Relaxed surfaces of AgZn2GaS4 (I-42m)

Miller indices refer to the conventional cell with roughly a = 5.6 Å, c = 10.7 Å. A slab's termination, or an adsorbate's site, needn't be the most stable one. Unless it was free, the lattice is the bulk crystal's, which may come from another functional.

A (102) slab (4 Ag, 4 Ga, 16 S and 8 Zn atoms), relaxed in r2SCAN with the first 16 atoms held:
32
Lattice="5.5536 0 0 0 15.3786 0 0 0 20.3776" pbc="T T F"
S 4.062 11.49 9.121
Zn 2.777 1.839 9.229
Ag 2.777 5.684 9.229
S 4.269 7.716 9.194
Zn 2.777 9.528 9.229
Ga 2.777 13.373 9.229
S 4.269 3.652 9.263
S 4.062 15.256 9.337
S 1.285 1.796 11.041
Ga 0 3.678 11.149
Zn 0 7.523 11.149
Ag 0 11.368 11.149
S 1.492 13.399 11.114
Zn 0 15.212 11.149
S 1.492 9.336 11.184
S 1.285 5.561 11.257
S 1.301 5.764 7.036
S 1.767 2.07 7.168
S 1.442 9.512 7.308
S 1.578 13.283 7.317
Ag 0.418 0.116 7.741
Zn 0.464 3.734 7.775
Ga 0.426 7.592 7.762
Zn 0.392 11.502 7.869
Zn 3.169 5.549 12.508
Ag 3.195 1.557 12.636
Ga 3.203 9.459 12.616
Zn 3.24 13.318 12.603
S 4.355 3.769 13.06
S 4.219 7.539 13.07
S 4.543 14.981 13.21
S 4.078 11.288 13.341

A (102) slab with O added as an adsorbate (4 Ag, 4 Ga, 1 O, 16 S and 8 Zn atoms), relaxed in r2SCAN with the first 16 atoms held:
33
Lattice="5.5536 0 0 0 15.3786 0 0 0 20.3776" pbc="T T F"
S 1.301 5.764 5.786
S 1.767 2.07 5.918
S 1.442 9.512 6.058
S 1.578 13.283 6.067
Ag 0.418 0.116 6.491
Zn 0.464 3.734 6.525
Ga 0.426 7.592 6.512
Zn 0.392 11.502 6.619
S 4.269 7.716 7.944
S 4.062 11.49 7.871
Zn 2.777 1.839 7.979
S 4.269 3.652 8.013
Ag 2.777 5.684 7.979
Zn 2.777 9.528 7.979
Ga 2.777 13.373 7.979
S 4.062 15.256 8.087
S 1.402 13.326 9.824
S 1.313 1.788 9.866
Zn 0.041 7.508 9.93
S 1.433 9.419 9.912
Ga 5.489 3.588 9.98
S 1.246 5.549 9.955
Zn 5.486 15.229 9.964
Ag 5.151 11.401 10.308
Zn 3.113 5.508 11.209
Ga 3.153 9.345 11.338
Ag 3.172 1.524 11.494
Zn 2.885 13.686 11.497
S 4.213 7.456 11.794
S 4.306 3.76 11.872
S 4.566 14.971 12.039
S 3.875 11.09 12.505
O 2.665 12.101 12.606

A (102) slab with O added as an adsorbate (4 Ag, 4 Ga, 1 O, 16 S and 8 Zn atoms), relaxed in r2SCAN with the first 16 atoms held:
33
Lattice="5.5536 0 0 0 15.3786 0 0 0 20.3776" pbc="T T F"
S 1.301 5.764 5.786
S 1.767 2.07 5.918
S 1.442 9.512 6.058
S 1.578 13.283 6.067
Ag 0.418 0.116 6.491
Zn 0.464 3.734 6.525
Ga 0.426 7.592 6.512
Zn 0.392 11.502 6.619
S 4.269 7.716 7.944
S 4.062 11.49 7.871
Zn 2.777 1.839 7.979
S 4.269 3.652 8.013
Ag 2.777 5.684 7.979
Zn 2.777 9.528 7.979
Ga 2.777 13.373 7.979
S 4.062 15.256 8.087
S 1.386 9.458 9.848
S 1.314 1.826 9.861
Zn 5.547 7.551 9.924
S 1.451 13.313 9.882
Ga 5.486 3.622 9.982
S 1.235 5.608 9.965
Zn 5.523 15.246 9.98
Ag 5.089 11.43 10.291
Zn 3.108 5.573 11.217
Zn 3.136 13.455 11.427
Ag 3.179 1.604 11.48
Ga 2.868 9.287 11.482
S 4.184 7.562 11.813
S 4.312 3.837 11.879
S 4.549 15.051 12.021
S 3.928 11.578 12.501
O 2.65 10.5 12.787

A (102) slab with O added as an adsorbate (4 Ag, 4 Ga, 1 O, 16 S and 8 Zn atoms), relaxed in r2SCAN with the first 16 atoms held:
33
Lattice="5.5536 0 0 0 15.3786 0 0 0 20.3776" pbc="T T F"
S 1.301 5.764 5.786
S 1.767 2.07 5.918
S 1.442 9.512 6.058
S 1.578 13.283 6.067
Ag 0.418 0.116 6.491
Zn 0.464 3.734 6.525
Ga 0.426 7.592 6.512
Zn 0.392 11.502 6.619
S 4.269 7.716 7.944
S 4.062 11.49 7.871
Zn 2.777 1.839 7.979
S 4.269 3.652 8.013
Ag 2.777 5.684 7.979
Zn 2.777 9.528 7.979
Ga 2.777 13.373 7.979
S 4.062 15.256 8.087
S 1.283 1.803 9.894
S 1.428 9.425 9.888
S 1.5 13.311 9.858
Zn 0.025 15.206 9.91
Ga 5.461 3.61 9.987
S 1.214 5.579 9.957
Zn 0.003 7.542 9.961
Ag 5.258 11.462 10.169
Zn 3.086 5.598 11.215
Ga 3.104 9.489 11.36
O 4.794 14.367 11.45
Zn 2.956 13.24 11.596
Ag 3.006 1.651 11.723
S 4.141 7.568 11.811
S 4.26 3.819 11.863
S 3.909 11.253 12.307
S 3.822 14.987 12.72

A (102) slab with O added as an adsorbate (4 Ag, 4 Ga, 1 O, 16 S and 8 Zn atoms), relaxed in r2SCAN with the first 16 atoms held:
33
Lattice="5.5536 0 0 0 15.3786 0 0 0 20.3776" pbc="T T F"
S 1.301 5.764 5.786
S 1.767 2.07 5.918
S 1.442 9.512 6.058
S 1.578 13.283 6.067
Ag 0.418 0.116 6.491
Zn 0.464 3.734 6.525
Ga 0.426 7.592 6.512
Zn 0.392 11.502 6.619
S 4.269 7.716 7.944
S 4.062 11.49 7.871
Zn 2.777 1.839 7.979
S 4.269 3.652 8.013
Ag 2.777 5.684 7.979
Zn 2.777 9.528 7.979
Ga 2.777 13.373 7.979
S 4.062 15.256 8.087
O 1.487 13.8 9.344
S 1.358 1.731 9.878
S 1.465 9.188 9.899
Zn 0.023 15.171 9.882
Ga 5.481 3.488 9.987
S 1.229 5.431 9.951
Zn 5.537 7.355 9.961
Ag 5.139 11.085 10.207
S 1.664 12.54 10.461
Zn 3.08 5.362 11.231
Ga 3.121 9.239 11.405
Ag 3.263 1.248 11.462
Zn 3.492 12.983 11.679
S 4.154 7.315 11.825
S 4.262 3.588 11.856
S 4.751 14.755 11.961
S 4.034 10.871 12.502

A (102) slab with O added as an adsorbate (4 Ag, 4 Ga, 1 O, 16 S and 8 Zn atoms), relaxed in r2SCAN with the first 16 atoms held:
33
Lattice="5.5536 0 0 0 15.3786 0 0 0 20.3776" pbc="T T F"
S 1.301 5.764 5.786
S 1.767 2.07 5.918
S 1.442 9.512 6.058
S 1.578 13.283 6.067
Ag 0.418 0.116 6.491
Zn 0.464 3.734 6.525
Ga 0.426 7.592 6.512
Zn 0.392 11.502 6.619
S 4.269 7.716 7.944
S 4.062 11.49 7.871
Zn 2.777 1.839 7.979
S 4.269 3.652 8.013
Ag 2.777 5.684 7.979
Zn 2.777 9.528 7.979
Ga 2.777 13.373 7.979
S 4.062 15.256 8.087
S 1.314 1.867 9.844
S 1.226 5.599 9.937
S 1.406 9.407 9.875
S 1.443 13.366 9.885
Ga 5.471 3.654 9.985
Zn 5.537 7.529 9.956
Zn 5.506 15.326 10.013
Ag 5.271 11.47 10.185
Zn 3.074 5.547 11.211
Ag 3.13 1.621 11.44
Ga 3.061 9.36 11.359
Zn 2.93 13.028 11.52
S 4.142 7.493 11.815
S 4.317 3.85 11.883
S 4.784 0.043 12.175
S 3.903 11.1 12.29
O 4.092 14.001 12.575

A (102) slab with S added as an adsorbate (4 Ag, 4 Ga, 17 S and 8 Zn atoms), relaxed in r2SCAN with the first 16 atoms held:
33
Lattice="5.5536 0 0 0 15.3786 0 0 0 20.3776" pbc="T T F"
S 1.301 5.764 5.786
S 1.767 2.07 5.918
S 1.442 9.512 6.058
S 1.578 13.283 6.067
Ag 0.418 0.116 6.491
Zn 0.464 3.734 6.525
Ga 0.426 7.592 6.512
Zn 0.392 11.502 6.619
S 4.269 7.716 7.944
S 4.062 11.49 7.871
Zn 2.777 1.839 7.979
S 4.269 3.652 8.013
Ag 2.777 5.684 7.979
Zn 2.777 9.528 7.979
Ga 2.777 13.373 7.979
S 4.062 15.256 8.087
S 1.313 1.833 9.869
S 1.458 9.351 9.871
Ag 5.541 11.423 9.914
S 1.525 13.404 9.917
Ga 5.489 3.641 9.986
S 1.226 5.604 9.964
Zn 5.502 7.541 9.971
Zn 5.493 15.301 10.009
Zn 3.084 5.58 11.253
Zn 3.259 13.378 11.403
Ag 3.183 1.572 11.493
Ga 2.829 9.312 11.652
S 4.289 3.815 11.868
S 4.157 7.537 11.854
S 4.557 15.02 12.065
S 4.018 11.326 12.242
S 2.266 10.628 13.314

A (102) slab (4 Ag, 4 Ga, 16 S and 8 Zn atoms), relaxed in r2SCAN with the first 16 atoms held:
32
Lattice="5.5536 0 0 0 15.3786 0 0 0 20.3776" pbc="T T F"
S 1.301 5.764 5.786
S 1.767 2.07 5.918
S 1.442 9.512 6.058
S 1.578 13.283 6.067
Ag 0.418 0.116 6.491
Zn 0.464 3.734 6.525
Ga 0.426 7.592 6.512
Zn 0.392 11.502 6.619
S 4.269 7.716 7.944
S 4.062 11.49 7.871
Zn 2.777 1.839 7.979
S 4.269 3.652 8.013
Ag 2.777 5.684 7.979
Zn 2.777 9.528 7.979
Ga 2.777 13.373 7.979
S 4.062 15.256 8.087
S 1.299 1.804 9.874
S 1.435 9.411 9.888
S 1.473 13.346 9.876
Ga 5.48 3.611 9.987
S 1.224 5.584 9.958
Zn 5.552 7.529 9.959
Zn 5.481 15.243 10.017
Ag 5.33 11.43 10.135
Zn 3.093 5.583 11.221
Ga 3.116 9.487 11.357
Zn 3.17 13.307 11.4
Ag 3.19 1.556 11.48
S 4.145 7.567 11.815
S 4.278 3.815 11.866
S 4.491 14.953 12.05
S 3.93 11.278 12.251
